Relaxed point defects in CaSiO3 (P-1)

Each is one defect in a periodic cell, named by the atoms that it adds and removes. Nearby atoms may have rearranged, and its site needn't be the most stable one. Unless it was free, the lattice is the bulk crystal's, which may come from another functional.

Y in place of one Ca atom (Ca29O90Si30Y, charge +1), loosely relaxed in r2SCAN:
150
Lattice="-0.7216 -9.1603 7.6726 -7.8112 5.4784 7.6802 -13.421 1.8401 -7.661" pbc="T T T"
O -13.306 1.755 -6.157
O -10.702 1.343 -5.927
Si -12.016 2.074 -5.238
O -15.416 3.656 -3.973
O -12.131 -1.809 -3.677
O -12.14 1.781 -3.682
Si -15.556 -0.237 -2.408
Si -8.481 -0.237 -2.414
Si -15.539 3.902 -2.403
Ca -12.065 -3.637 -2.265
Ca -12.089 -0.031 -2.282
O -8.786 -1.834 -2.149
O -9.796 0.506 -1.734
O -16.847 3.143 -1.744
O -14.246 -3.758 -1.507
O -14.264 0.102 -1.495
O -7.187 0.107 -1.508
O -14.234 3.569 -1.507
Si -17.214 1.83 -0.777
Si -10.141 1.822 -0.778
O -11.751 1.84 -0.73
O -4.889 -1.846 -0.563
O -11.975 -1.841 -0.544
O -19.056 5.49 -0.541
Ca -13.947 -5.497 0.041
Ca -14.352 -1.829 -0.041
Ca -7.267 -1.814 -0.043
Ca -13.96 1.814 0.049
Ca -6.877 1.83 0.047
O -16.326 1.836 0.563
O -9.255 1.835 0.56
O -16.555 -1.841 0.744
O -9.471 -1.843 0.741
O -2.395 -1.84 0.742
Si -11.076 -1.83 0.784
Si -4.002 -1.825 0.778
Si -18.174 5.497 0.801
O -16.565 5.484 0.759
O -14.047 -3.558 1.548
O -6.967 -3.55 1.52
O -14.039 -0.11 1.534
O -6.957 -0.1 1.507
O -14.066 3.73 1.534
O -4.358 -3.139 1.742
O -18.511 -0.511 1.747
O -11.424 -0.513 1.744
O -4.356 -0.511 1.733
O -11.475 4.179 1.688
O -11.434 -3.136 1.763
O -18.531 4.19 1.772
O -12.424 -5.477 2.234
O -19.496 1.83 2.165
O -12.431 1.816 2.226
O -5.345 1.834 2.151
Ca -9.129 -7.314 2.314
Ca -16.246 -3.697 2.255
Ca -9.143 -3.687 2.273
Ca -2.072 -3.682 2.281
Ca -16.233 0.009 2.292
Ca -9.122 0.015 2.292
Ca -2.066 0.012 2.3
Ca -16.255 3.625 2.289
Ca -9.171 3.629 2.263
Si -12.74 -3.886 2.424
Si -5.664 -3.894 2.412
Si -12.737 0.215 2.423
Si -5.664 0.241 2.416
Si -19.832 3.414 2.432
Si -12.752 3.419 2.418
O -9.098 -5.517 3.69
O -16.136 -1.82 3.692
O -9.113 -1.809 3.69
O -2.013 -1.807 3.692
O -16.155 1.79 3.697
O -9.127 1.803 3.69
O -16.175 5.504 3.704
O -5.789 -7.331 3.968
O -12.832 -3.561 4.006
O -5.775 -3.64 3.981
O -12.84 -0.13 3.991
O -19.928 -0.032 3.995
O -5.784 -0.027 3.978
O -12.836 3.714 3.982
Si -16.269 -2.082 5.249
Si -9.212 -2.089 5.247
Si -9.207 -5.26 5.261
Si -2.124 -5.256 5.255
Si -16.276 2.059 5.265
Si -9.219 2.066 5.26
Ca -12.791 -5.523 5.378
Ca -5.72 -5.463 5.407
Ca -19.886 -1.855 5.388
Y -12.815 -1.856 5.392
Ca -5.741 -1.844 5.372
Ca -5.732 1.849 5.401
Ca -12.795 1.9 5.398
Ca -12.825 5.496 5.379
O -9.547 -3.673 5.517
O -2.45 -3.67 5.518
O -9.552 3.646 5.535
O -16.566 -3.665 5.55
O -10.513 -6.024 5.925
O -3.431 -6.019 5.916
O -10.56 -1.349 5.915
O -3.446 -1.325 5.928
O -17.58 1.297 5.933
O -10.532 1.287 5.919
O -17.549 -1.324 5.952
O -14.921 -1.741 6.12
O -7.906 -5.59 6.155
O -7.938 -1.73 6.165
O -14.968 1.714 6.152
O -7.923 1.717 6.153
O -5.396 -7.312 6.929
Si -3.787 -7.328 6.886
O -12.488 -0.071 6.884
Si -17.931 -0.011 6.903
Si -10.865 -0.017 6.888
O -5.4 0.009 6.924
O -19.538 -0.015 6.952
O -5.634 -3.668 7.114
O -12.681 -3.576 7.073
Ca -7.998 -3.667 7.639
Ca -8.007 3.652 7.634
Ca -15.105 -3.694 7.667
Ca -7.598 -0.011 7.724
Ca -14.707 0.016 7.756
O -2.894 -7.321 8.222
O -17.045 0 8.242
O -9.994 -0.022 8.224
O -10.21 -3.671 8.406
Si -4.743 -3.665 8.45
Si -11.813 -3.645 8.443
O -7.707 -5.405 9.201
O -14.765 -1.943 9.17
O -7.694 -1.94 9.188
O -7.711 1.912 9.196
O -5.101 -4.973 9.42
O -12.166 -2.348 9.413
O -13.164 -0.003 9.804
Ca -9.862 -1.837 9.993
Si -6.401 -5.742 10.09
Si -13.477 -1.594 10.088
Si -6.397 -1.602 10.094
O -9.841 -3.667 11.367
O -9.824 -0.04 11.365
O -6.501 -5.482 11.662
Si -9.947 -3.923 12.932
O -11.252 -3.165 13.611
O -8.646 -3.584 13.833

Y in place of one Ca atom (Ca11O36Si12Y, charge +1), loosely relaxed in HSE06:
60
Lattice="-0.7362 5.4788 7.6741 6.3461 -1.8405 7.6672 7.0676 7.3199 -0.0054" pbc="T T T"
O 7.178 7.247 1.484
O 2.696 4.183 1.755
O 1.699 1.854 2.211
Ca 4.989 3.619 2.272
Si 1.391 0.246 2.419
O 5.063 1.796 3.68
O 5.044 5.499 3.683
O 1.315 3.763 4.01
O 8.329 7.28 3.967
Si 4.944 2.055 5.246
Si 4.936 5.223 5.237
Si 4.94 9.384 5.253
Y 1.323 5.476 5.391
Ca 8.399 5.479 5.363
Ca 8.409 9.117 5.368
O 4.608 3.639 5.504
O 3.636 1.296 5.908
O 3.587 5.968 5.891
O 10.74 5.993 5.932
O 6.246 1.724 6.143
O 6.237 9.041 6.148
O 6.206 5.577 6.162
O 1.658 7.251 6.872
Si 3.279 7.299 6.861
O 8.754 7.312 6.912
Si 10.36 7.309 6.873
O 8.518 3.634 7.115
O 1.456 3.757 7.072
Ca 6.133 3.66 7.638
Ca 6.503 0.017 7.728
Ca 6.531 7.295 7.704
Ca 6.107 10.953 7.664
O 4.144 7.294 8.198
O 11.239 7.322 8.213
O 11.006 3.635 8.42
Si 2.319 3.687 8.441
O 3.92 3.659 8.407
Si 9.403 3.652 8.451
O 6.435 1.93 9.219
O 6.45 5.386 9.195
O 6.425 9.202 9.19
O 8.998 9.668 9.347
O 1.965 4.985 9.411
O 9.053 4.964 9.408
Ca 4.226 1.79 9.913
O 8.065 7.294 9.898
Ca 4.268 5.48 9.986
Ca 11.354 5.49 9.981
Si 7.74 1.603 10.097
Si 7.747 5.697 10.093
Si 7.733 8.895 10.08
O 4.335 3.638 11.356
O 11.387 7.304 11.351
O 7.656 9.183 11.645
O 7.638 5.343 11.655
Si 11.284 10.71 12.908
Ca 7.682 7.37 13.056
O 10.98 9.129 13.219
O 9.97 6.768 13.57
O 5.568 3.731 13.772

Y in place of one Ca atom (Ca11O36Si12Y, charge -1), relaxed in HSE06:
60
Lattice="-0.7362 5.4788 7.6741 6.3461 -1.8405 7.6672 7.0676 7.3199 -0.0054" pbc="T T T"
O 7.152 7.143 1.437
Ca 4.928 3.622 2.243
Si 8.401 7.442 2.442
O 1.609 1.688 2.451
O 5.137 1.818 3.676
O 4.968 5.531 3.664
O 1.285 3.97 4.041
O 8.178 6.984 3.953
Ca 1.334 1.763 4.9
Si 4.976 2.067 5.24
Si 4.931 5.249 5.219
Si 4.985 9.388 5.219
Ca 8.444 5.389 5.41
O 4.619 3.657 5.485
Y 1.311 5.525 5.522
O 3.638 1.299 5.814
O 3.615 5.998 5.938
O 10.762 5.996 5.948
O 6.215 5.582 6.127
O 6.299 9.025 6.068
O 6.247 1.742 6.178
Si 10.38 7.353 6.846
O 1.714 7.323 6.939
O 8.781 7.329 6.855
Si 3.328 7.354 6.879
O 8.553 3.625 7.036
O 1.438 3.752 7.095
Ca 6.081 3.695 7.609
Ca 6.157 10.899 7.635
Ca 6.647 7.277 7.736
Ca 6.705 0.163 8.064
O 4.184 7.343 8.214
O 11.283 7.409 8.174
O 11.048 3.611 8.338
O 3.886 3.614 8.396
Si 9.442 3.681 8.374
Si 2.284 3.588 8.456
O 6.326 5.422 9.134
O 9.126 5.077 9.226
O 6.423 9.17 9.204
O 6.374 2.095 9.268
O 8.999 9.522 9.303
O 9.026 2.41 9.367
O 1.933 4.836 9.471
Ca 4.224 1.808 9.931
Ca 4.205 5.514 9.949
Ca 11.342 5.505 9.9
O 7.949 7.14 9.925
Si 7.659 5.288 10.103
Si 7.727 8.735 10.075
Si 7.567 2.758 10.186
O 11.398 7.289 11.318
O 4.347 3.701 11.371
O 7.703 9.138 11.626
O 7.653 5.392 11.752
Si 11.318 10.743 12.923
Ca 7.672 7.334 12.99
O 11.037 9.141 13.164
O 10.015 6.795 13.56
O 5.564 3.765 13.823

Y in place of one Ca atom (Ca11O36Si12Y, atomic moments summing to 0.4 μB), relaxed in HSE06:
60
Lattice="-0.7362 5.4788 7.6741 6.3461 -1.8405 7.6672 7.0676 7.3199 -0.0054" pbc="T T T"
O 7.186 7.251 1.474
O 2.714 4.17 1.725
O 1.695 1.889 2.132
Ca 4.973 3.609 2.247
Si 1.403 0.299 2.398
O 5.052 1.798 3.695
O 5.092 5.473 3.672
O 8.345 7.32 3.948
O 1.347 3.563 4.066
Si 4.932 5.218 5.226
Si 4.945 2.066 5.262
Ca 8.384 5.501 5.334
Si 4.942 9.377 5.263
Ca 8.424 9.116 5.441
O 4.588 3.643 5.514
O 3.578 5.99 5.821
O 3.657 1.278 5.932
O 10.734 5.977 5.925
O 6.25 1.759 6.161
O 6.195 5.576 6.161
O 6.234 9.019 6.155
O 1.652 7.258 6.833
Si 3.262 7.282 6.838
O 8.761 7.283 6.91
Si 10.367 7.282 6.88
O 1.436 3.726 7.074
O 8.516 3.7 7.143
Ca 6.134 10.975 7.638
Ca 6.561 0.015 7.717
Ca 6.142 3.674 7.689
Ca 6.532 7.289 7.722
O 4.135 7.256 8.176
O 11.25 7.293 8.214
Si 2.308 3.702 8.426
O 3.913 3.671 8.399
O 11.009 3.662 8.425
Si 9.402 3.684 8.484
O 6.399 1.899 9.21
O 6.428 5.435 9.205
O 6.414 9.226 9.184
O 9 9.686 9.345
O 1.968 5.005 9.398
O 9.08 5.005 9.439
O 8.063 7.316 9.792
Ca 4.212 1.772 9.897
Ca 4.257 5.485 9.982
Ca 11.376 5.488 9.984
Si 7.72 1.666 10.119
Si 7.739 5.711 10.113
Si 7.733 8.895 10.056
O 4.256 3.625 11.328
O 11.373 7.295 11.36
O 7.667 9.187 11.625
O 7.644 5.635 11.712
Y 7.636 3.686 12.794
Si 11.273 10.703 12.883
Ca 7.704 7.444 13.125
O 10.997 9.125 13.226
O 9.974 6.783 13.593
O 5.567 3.756 13.703

Sb in place of one Si atom (Ca12O36SbSi11, charge +1), loosely relaxed in r2SCAN:
60
Lattice="-0.7362 5.4788 7.6741 6.3461 -1.8405 7.6672 7.0676 7.3199 -0.0054" pbc="T T T"
O 4.937 5.478 0.799
O 7.218 7.205 1.458
O 2.786 4.077 1.865
O 1.702 1.826 2.118
Si 1.423 0.237 2.386
Si 1.374 3.383 2.448
Ca 5.118 3.582 2.356
O 5.072 1.754 3.695
O 5.032 5.508 3.684
O 8.327 7.333 3.944
O 1.24 3.646 4.008
Si 4.896 5.24 5.244
Si 4.918 2.037 5.256
Ca 8.33 5.543 5.262
Ca 1.32 5.45 5.378
Ca 8.415 9.155 5.409
O 4.576 3.635 5.487
O 3.621 1.262 5.919
O 3.597 6.009 5.92
O 10.652 5.938 6.001
O 6.226 9.027 6.145
O 6.218 1.722 6.155
O 6.189 5.576 6.151
O 8.356 3.639 6.84
Si 3.251 7.316 6.894
O 8.721 7.3 6.95
Si 10.331 7.295 6.916
O 1.501 3.644 7.106
Ca 6.036 3.647 7.571
Ca 6.278 10.978 7.568
Ca 6.535 -0.006 7.696
Ca 6.509 7.305 7.692
O 4.144 7.317 8.231
O 11.232 7.319 8.246
Sb 9.458 3.654 8.321
O 3.956 3.636 8.433
Si 2.353 3.648 8.464
O 6.508 5.33 9.114
O 6.466 9.257 9.135
O 6.496 1.977 9.166
O 2.008 4.964 9.418
O 9.062 9.653 9.417
O 9.153 5.123 9.47
O 8.002 7.326 9.875
Ca 4.283 1.802 9.957
Ca 4.303 5.46 9.984
Ca 11.491 5.537 10.058
Si 7.722 5.738 10.087
Si 7.734 8.928 10.069
O 4.249 3.658 11.393
O 11.351 7.324 11.38
O 7.57 5.38 11.62
O 7.575 9.201 11.63
Ca 7.61 7.26 12.918
Si 11.257 7.558 12.955
Si 11.242 10.72 12.952
O 10.936 9.133 13.263
O 9.931 6.821 13.624
O 5.491 3.759 13.823
O 7.988 5.503 14.583

Sb in place of one Si atom (Ca12O36SbSi11, charge -1), loosely relaxed in r2SCAN:
60
Lattice="-0.7362 5.4788 7.6741 6.3461 -1.8405 7.6672 7.0676 7.3199 -0.0054" pbc="T T T"
O 2.985 3.98 1.117
O 7.225 7.276 1.53
Ca 5.035 3.63 2.143
O 1.809 1.839 2.341
Si 1.433 0.257 2.488
Sb 1.577 3.772 2.797
O 5.058 5.452 3.627
O 5.055 1.868 3.665
O 8.308 7.242 4.023
O 0.345 3.502 4.335
Si 4.927 2.085 5.243
Si 4.933 5.244 5.2
Ca 8.435 5.437 5.32
Si 4.899 9.378 5.29
Ca 1.278 5.408 5.426
Ca 8.31 9.091 5.443
O 4.582 3.665 5.541
O 3.627 1.299 5.895
O 3.637 6.034 5.851
O 10.697 5.999 5.956
O 6.231 1.741 6.135
O 6.237 5.578 6.097
O 6.149 8.976 6.228
O 8.579 3.789 6.932
O 1.66 7.22 6.921
Si 3.267 7.293 6.886
Si 10.366 7.324 6.9
O 8.756 7.312 6.958
O 1.504 3.627 7.189
Ca 6.156 3.679 7.589
Ca 6.231 11 7.623
Ca 6.55 7.245 7.705
Ca 6.606 0.068 7.814
Si 9.533 3.649 8.224
O 4.197 7.224 8.197
O 11.262 7.364 8.233
O 11.137 3.857 8.269
Si 2.384 3.627 8.534
O 3.987 3.662 8.48
O 6.483 2.027 9.152
O 6.466 5.36 9.171
O 6.526 9.187 9.156
O 9.046 4.804 9.374
O 1.996 4.927 9.502
O 9.137 9.605 9.465
O 8.135 7.232 9.799
Ca 11.353 5.499 9.932
Ca 4.294 5.52 9.985
Ca 4.417 1.824 10.127
Si 7.789 5.636 10.063
Si 7.812 8.822 10.068
O 4.333 3.772 11.426
O 11.264 7.201 11.398
O 7.654 5.39 11.63
O 7.66 9.082 11.633
Si 11.294 10.753 12.97
Ca 7.673 7.293 13.066
O 10.975 9.146 13.146
O 9.914 6.83 13.663
O 5.485 3.794 13.92

Sb in place of one Si atom (Ca12O36SbSi11, charge -3), loosely relaxed in r2SCAN:
60
Lattice="-0.7362 5.4788 7.6741 6.3461 -1.8405 7.6672 7.0676 7.3199 -0.0054" pbc="T T T"
O 7.191 7.083 1.537
O 1.803 1.664 2.089
Ca 4.926 3.602 2.182
Si 1.432 0.169 2.425
O 5.067 5.456 3.642
O 5.165 1.837 3.681
O 8.301 7.236 3.989
Ca 1.272 1.922 5.2
Si 4.961 5.235 5.216
Si 4.997 2.061 5.253
Ca 8.429 5.478 5.309
Si 4.918 9.385 5.278
Ca 1.185 5.505 5.399
O 4.705 3.648 5.567
O 3.673 1.299 5.869
O 3.646 6.003 5.861
O 10.659 5.994 5.98
O 6.253 5.617 6.111
O 6.281 1.701 6.168
O 6.177 9.007 6.208
O 8.583 3.83 6.93
O 1.681 7.245 6.895
Si 3.28 7.278 6.87
O 8.75 7.394 6.897
Si 10.359 7.354 6.893
O 1.539 3.549 7.164
Ca 6.26 10.949 7.616
Ca 6.19 3.615 7.662
Ca 6.604 7.264 7.73
Ca 6.684 0.037 7.934
Si 9.536 3.723 8.233
O 11.149 3.847 8.22
O 4.193 7.225 8.192
O 11.258 7.35 8.22
Si 2.404 3.495 8.521
O 4.007 3.591 8.487
O 9.282 2.272 8.881
O 6.483 1.938 9.145
O 6.411 5.339 9.187
O 6.491 9.197 9.191
O 9.123 4.982 9.283
O 9.152 9.466 9.427
O 1.977 4.729 9.535
O 8.009 7.183 9.781
Ca 11.375 5.505 9.892
Ca 4.219 5.524 9.953
Si 7.75 5.507 10.114
Si 7.792 8.765 10.069
Ca 4.577 1.859 10.286
Sb 7.891 2.289 10.567
O 11.275 7.148 11.403
O 4.289 3.869 11.474
O 7.685 9.101 11.63
O 7.683 5.561 11.717
O 6.39 1.82 11.994
Si 11.266 10.758 12.996
Ca 7.709 7.355 13.119
O 10.891 9.146 13.074
O 9.952 6.82 13.673
O 5.432 3.779 13.978

Sb in place of one Si atom (Ca12O36SbSi11, charge -2, atomic moments summing to 0.5 μB), loosely relaxed in r2SCAN:
60
Lattice="-0.7362 5.4788 7.6741 6.3461 -1.8405 7.6672 7.0676 7.3199 -0.0054" pbc="T T T"
O 2.966 4.022 1.186
O 7.207 7.146 1.528
O 1.667 1.806 2.178
Ca 4.986 3.61 2.178
Si 1.421 0.237 2.441
Sb 1.57 3.839 2.896
O 5.073 5.45 3.639
O 5.127 1.837 3.677
O 8.348 7.253 3.995
O 0.118 3.52 4.31
Si 4.955 5.234 5.212
Si 4.974 2.067 5.25
Ca 8.434 5.465 5.323
Ca 8.337 9.166 5.346
Si 4.903 9.374 5.282
Ca 1.232 5.432 5.37
O 4.67 3.651 5.561
O 3.664 1.298 5.895
O 3.64 6.002 5.854
O 10.679 5.993 5.974
O 6.27 1.712 6.149
O 6.25 5.606 6.108
O 6.16 8.985 6.217
O 1.668 7.211 6.899
Si 3.273 7.268 6.879
Si 10.366 7.338 6.901
O 8.754 7.358 6.928
O 8.58 3.803 6.951
O 1.519 3.614 7.17
Ca 6.181 3.643 7.629
Ca 6.232 10.972 7.613
Ca 6.57 7.266 7.71
Ca 6.629 0.059 7.864
O 4.192 7.211 8.198
O 11.251 7.346 8.238
Si 9.526 3.667 8.253
O 11.134 3.843 8.258
Si 2.396 3.612 8.52
O 3.999 3.652 8.477
O 6.474 1.982 9.129
O 6.474 5.365 9.178
O 6.505 9.193 9.175
O 9.085 4.88 9.357
O 2.009 4.919 9.475
O 9.13 9.607 9.465
O 8.117 7.25 9.776
Ca 11.368 5.489 9.919
Ca 4.295 5.514 9.975
Si 7.797 5.645 10.072
Si 7.805 8.832 10.072
Ca 4.511 1.83 10.204
O 4.296 3.806 11.445
O 11.238 7.164 11.4
O 7.664 9.098 11.64
O 7.679 5.477 11.651
Si 11.273 10.745 12.98
Ca 7.697 7.315 13.092
O 10.92 9.137 13.124
O 9.932 6.811 13.676
O 5.463 3.774 13.932

Sb in place of one Si atom (Ca12O36SbSi11, atomic moments summing to 0.8 μB), loosely relaxed in r2SCAN:
60
Lattice="-0.7362 5.4788 7.6741 6.3461 -1.8405 7.6672 7.0676 7.3199 -0.0054" pbc="T T T"
O 4.944 5.466 0.86
O 7.183 7.218 1.483
O 1.688 1.824 2.171
O 2.802 4.14 2.348
Si 1.395 0.228 2.41
Ca 5.182 3.669 2.44
Si 1.36 3.378 2.576
O 5.1 1.76 3.701
O 5.104 5.607 3.72
O 8.338 7.306 3.966
O 0.941 3.555 4.104
Si 4.914 2.053 5.258
Si 4.911 5.282 5.258
Ca 8.342 5.508 5.289
O 4.604 3.663 5.443
Ca 1.313 5.421 5.358
Ca 8.36 9.108 5.442
O 3.595 1.305 5.905
O 3.583 5.993 5.938
O 10.678 5.985 5.954
O 6.182 9.012 6.145
O 6.191 1.71 6.174
O 6.183 5.608 6.186
O 8.287 3.717 6.752
Si 3.237 7.336 6.867
Si 10.334 7.314 6.893
O 8.726 7.311 6.951
O 1.49 3.628 7.118
Ca 6.092 3.684 7.581
Ca 6.238 10.968 7.589
Ca 6.557 0.005 7.724
Ca 6.495 7.299 7.702
O 4.118 7.368 8.21
O 11.248 7.362 8.214
Sb 9.436 3.286 8.263
O 3.962 3.664 8.418
Si 2.357 3.641 8.466
O 6.446 5.397 9.141
O 6.53 9.194 9.114
O 6.586 2.007 9.166
O 9.071 4.956 9.275
O 1.977 4.948 9.423
O 9.121 9.624 9.407
Ca 11.34 5.528 9.944
O 8.121 7.268 9.885
Ca 4.357 1.828 9.953
Ca 4.279 5.499 9.964
Si 7.776 5.66 10.023
Si 7.803 8.866 10.045
O 11.362 7.326 11.333
O 4.285 3.682 11.378
O 7.648 5.321 11.572
O 7.592 9.185 11.59
Ca 7.583 7.262 12.891
Si 11.25 7.555 12.906
Si 11.259 10.732 12.937
O 10.941 9.139 13.223
O 9.918 6.793 13.533
O 5.496 3.759 13.833
O 7.974 5.502 14.561

Sb in place of one Si atom (Ca12O36SbSi11, charge +1), loosely relaxed in HSE06:
60
Lattice="-0.7362 5.4788 7.6741 6.3461 -1.8405 7.6672 7.0676 7.3199 -0.0054" pbc="T T T"
O 7.204 7.271 1.495
O 2.913 4.249 1.671
O 1.965 1.699 2.15
Ca 5.106 3.651 2.268
Si 1.411 0.158 2.456
Sb 1.436 3.444 2.468
O 5.014 1.827 3.675
O 5.023 5.502 3.691
O 8.27 7.317 4.009
O 1.297 3.682 4.269
Si 4.92 2.075 5.246
Si 4.911 5.25 5.252
Si 4.958 9.38 5.267
Ca 8.393 5.467 5.353
O 4.582 3.658 5.525
Ca 1.355 5.546 5.517
Ca 8.409 9.092 5.557
O 3.644 1.281 5.935
O 10.712 5.986 5.878
O 3.629 6.021 5.957
O 6.242 1.744 6.114
O 6.216 5.576 6.146
O 6.229 9.023 6.188
Si 3.295 7.348 6.904
O 8.761 7.263 6.946
Si 10.367 7.267 6.873
O 1.682 7.374 6.97
O 8.536 3.688 7.096
O 1.44 3.659 7.154
Ca 6.476 -0.053 7.607
Ca 6.097 3.7 7.561
Ca 6.163 10.989 7.613
Ca 6.527 7.272 7.726
O 4.184 7.341 8.234
O 11.248 7.272 8.208
O 3.934 3.631 8.423
Si 9.49 3.781 8.37
O 11.083 3.776 8.357
Si 2.335 3.609 8.476
O 6.31 1.884 9.067
O 6.456 5.321 9.192
O 6.471 9.254 9.167
O 9.07 4.99 9.408
O 9.06 9.571 9.369
O 1.964 4.828 9.529
O 8.009 7.284 9.851
Ca 11.232 9.071 9.936
Ca 4.27 5.472 9.994
Ca 11.39 5.499 10.001
Si 7.739 5.69 10.099
Si 7.744 8.879 10.074
O 4.359 3.62 11.339
O 11.455 7.294 11.365
O 7.643 9.171 11.635
O 7.642 5.396 11.654
Si 11.285 10.699 12.894
Ca 7.695 7.337 13.04
O 10.979 9.119 13.188
O 9.98 6.792 13.574
O 5.504 3.735 13.81

Sb in place of one Si atom (Ca12O36SbSi11, atomic moments summing to 0.7 μB), loosely relaxed in HSE06:
60
Lattice="-0.7362 5.4788 7.6741 6.3461 -1.8405 7.6672 7.0676 7.3199 -0.0054" pbc="T T T"
O 2.959 4.054 1.311
O 7.224 7.28 1.526
Ca 5.082 3.621 2.183
O 1.823 1.836 2.303
Si 1.427 0.251 2.484
O 5.018 5.443 3.646
O 5.032 1.851 3.672
O 8.307 7.267 4.022
O 0.652 3.576 4.352
Si 4.922 2.077 5.247
Si 4.913 5.231 5.216
Ca 8.421 5.434 5.334
Si 4.933 9.376 5.278
O 4.552 3.653 5.536
Ca 1.31 5.485 5.486
Ca 8.376 9.069 5.504
O 3.641 1.276 5.914
O 3.633 6.033 5.884
O 10.712 5.982 5.919
O 6.241 1.751 6.119
O 6.221 5.558 6.103
O 6.2 8.99 6.196
O 1.678 7.293 6.945
Si 3.286 7.315 6.891
Si 10.373 7.282 6.887
O 8.575 3.755 6.996
O 8.766 7.275 6.952
O 1.474 3.657 7.19
Ca 6.124 3.684 7.581
Ca 6.212 10.999 7.621
Ca 6.55 0.015 7.731
Ca 6.543 7.247 7.698
O 4.2 7.265 8.205
O 11.254 7.311 8.223
Si 9.524 3.704 8.285
O 11.124 3.816 8.304
Si 2.356 3.653 8.524
O 3.956 3.665 8.464
O 6.379 1.953 9.097
O 6.476 5.358 9.172
O 6.506 9.191 9.151
O 9.06 4.854 9.406
O 9.09 9.63 9.449
O 1.991 4.941 9.507
O 8.12 7.252 9.826
Ca 4.273 1.792 10.016
Ca 4.3 5.496 9.996
Ca 11.377 5.486 9.967
Si 7.78 5.661 10.077
Si 7.784 8.839 10.07
Sb 7.842 1.866 10.295
O 4.359 3.701 11.387
O 11.338 7.236 11.382
O 7.647 5.39 11.636
O 7.628 9.107 11.63
Si 11.304 10.73 12.935
Ca 7.687 7.308 13.051
O 11.012 9.133 13.16
O 9.953 6.823 13.638
O 5.496 3.78 13.88

Sb in place of one Si atom (Ca12O36SbSi11, charge -1), loosely relaxed in HSE06:
60
Lattice="-0.7362 5.4788 7.6741 6.3461 -1.8405 7.6672 7.0676 7.3199 -0.0054" pbc="T T T"
O 2.988 3.984 1.121
O 7.225 7.286 1.535
Ca 5.021 3.629 2.14
O 1.81 1.847 2.343
Si 1.431 0.267 2.49
Sb 1.582 3.774 2.772
O 5.072 5.445 3.632
O 5.057 1.866 3.669
O 8.303 7.245 4.021
O 0.366 3.496 4.314
Si 4.931 2.086 5.244
Si 4.936 5.238 5.201
Ca 8.434 5.431 5.327
Si 4.905 9.382 5.286
Ca 1.268 5.424 5.428
O 4.585 3.663 5.541
Ca 8.304 9.087 5.451
O 3.643 6.037 5.843
O 3.632 1.298 5.89
O 10.704 6.003 5.949
O 6.239 1.743 6.128
O 6.234 5.57 6.103
O 6.149 8.978 6.228
O 8.582 3.801 6.942
O 1.667 7.223 6.913
Si 3.272 7.293 6.877
Si 10.369 7.325 6.893
O 8.761 7.317 6.95
O 1.496 3.63 7.2
Ca 6.16 3.672 7.606
Ca 6.224 11.005 7.631
Ca 6.547 7.245 7.703
Ca 6.603 0.062 7.802
Si 9.531 3.649 8.233
O 4.197 7.22 8.186
O 11.264 7.362 8.222
O 11.134 3.858 8.277
Si 2.376 3.629 8.541
O 3.977 3.662 8.488
O 6.481 2.01 9.151
O 6.466 5.367 9.172
O 6.517 9.183 9.164
O 9.044 4.805 9.38
O 1.986 4.927 9.509
O 9.122 9.61 9.472
O 8.134 7.229 9.804
Ca 11.352 5.49 9.936
Ca 4.293 5.515 9.986
Ca 4.42 1.831 10.13
Si 7.788 5.636 10.064
Si 7.805 8.816 10.069
O 4.341 3.771 11.428
O 11.271 7.202 11.397
O 7.641 5.395 11.628
O 7.65 9.078 11.632
Si 11.296 10.749 12.968
Ca 7.684 7.296 13.066
O 10.975 9.146 13.141
O 9.926 6.826 13.656
O 5.484 3.786 13.918

Sb in place of one Si atom (Ca12O36SbSi11, charge -2, atomic moments summing to 0.5 μB), loosely relaxed in HSE06:
60
Lattice="-0.7362 5.4788 7.6741 6.3461 -1.8405 7.6672 7.0676 7.3199 -0.0054" pbc="T T T"
O 2.971 4.029 1.195
O 7.203 7.149 1.536
O 1.659 1.81 2.176
Ca 4.976 3.613 2.175
Si 1.416 0.245 2.443
Sb 1.569 3.849 2.869
O 5.083 5.443 3.645
O 5.124 1.838 3.678
O 8.337 7.25 3.993
O 0.148 3.519 4.289
Si 4.973 2.068 5.25
Si 4.957 5.231 5.214
Ca 8.435 5.455 5.327
Ca 8.33 9.158 5.35
Si 4.914 9.378 5.28
Ca 1.223 5.456 5.365
O 4.672 3.649 5.56
O 3.649 6.01 5.849
O 3.669 1.291 5.889
O 10.686 5.993 5.966
O 6.272 1.715 6.141
O 6.247 5.599 6.112
O 6.162 8.984 6.219
O 1.675 7.218 6.892
Si 3.277 7.273 6.872
Si 10.37 7.333 6.896
O 8.76 7.357 6.92
O 8.583 3.809 6.96
O 1.513 3.612 7.178
Ca 6.182 3.635 7.647
Ca 6.228 10.977 7.62
Ca 6.57 7.265 7.705
Ca 6.632 0.06 7.864
O 4.194 7.211 8.188
O 11.253 7.341 8.229
Si 9.525 3.669 8.261
O 11.132 3.844 8.268
Si 2.387 3.612 8.527
O 3.988 3.652 8.486
O 6.47 1.969 9.137
O 6.47 5.373 9.18
O 6.496 9.187 9.178
O 9.082 4.88 9.363
O 1.995 4.915 9.481
O 9.115 9.609 9.467
O 8.112 7.244 9.778
Ca 11.365 5.48 9.92
Ca 4.288 5.51 9.975
Si 7.794 5.643 10.071
Si 7.797 8.825 10.069
Ca 4.514 1.836 10.212
O 4.31 3.807 11.449
O 11.252 7.165 11.401
O 7.667 5.488 11.648
O 7.656 9.088 11.634
Si 11.279 10.742 12.98
Ca 7.706 7.319 13.097
O 10.926 9.137 13.121
O 9.945 6.812 13.669
O 5.465 3.772 13.932
